Relaxed structures: Ba2NI

In Ba2NI, every N atom was replaced by As or Bi. Each began in the structure of Ba2NI, and the atoms and the lattice relaxed within its symmetry.

Ba2NI (R-3m), relaxed in r2SCAN (VASP):
{"group": "R-3m", "cell": {"a": 4.206, "c": 24.976}, "sites": [["Ba", "6c", 0, 0, 0.2756], ["I", "3b", 0, 0, 0.5], ["N", "3a", 0, 0, 0]]}

Ba2NI (R-3m), relaxed in PBEsol (VASP):
{"group": "R-3m", "cell": {"a": 4.134, "c": 24.711}, "sites": [["Ba", "6c", 0, 0, 0.2751], ["I", "3b", 0, 0, 0.5], ["N", "3a", 0, 0, 0]]}

Ba2NI (R-3m), relaxed in SG4 (VASP):
{"group": "R-3m", "cell": {"a": 4.127, "c": 24.735}, "sites": [["Ba", "6c", 0, 0, 0.2752], ["I", "3b", 0, 0, 0.5], ["N", "3a", 0, 0, 0]]}

Ba2AsI (R-3m), relaxed in PBEsol (VASP):
{"group": "R-3m", "cell": {"a": 4.765, "c": 24.493}, "sites": [["As", "3a", 0, 0, 0], ["Ba", "6c", 0, 0, 0.2645], ["I", "3b", 0, 0, 0.5]]}

Ba2AsI (R-3m), relaxed in SG4 (VASP):
{"group": "R-3m", "cell": {"a": 4.763, "c": 24.541}, "sites": [["As", "3a", 0, 0, 0], ["Ba", "6c", 0, 0, 0.2647], ["I", "3b", 0, 0, 0.5]]}

Ba2BiI (R-3m), relaxed in SG4 (VASP):
{"group": "R-3m", "cell": {"a": 5.056, "c": 24.284}, "sites": [["Ba", "6c", 0, 0, 0.2586], ["Bi", "3a", 0, 0, 0], ["I", "3b", 0, 0, 0.5]]}
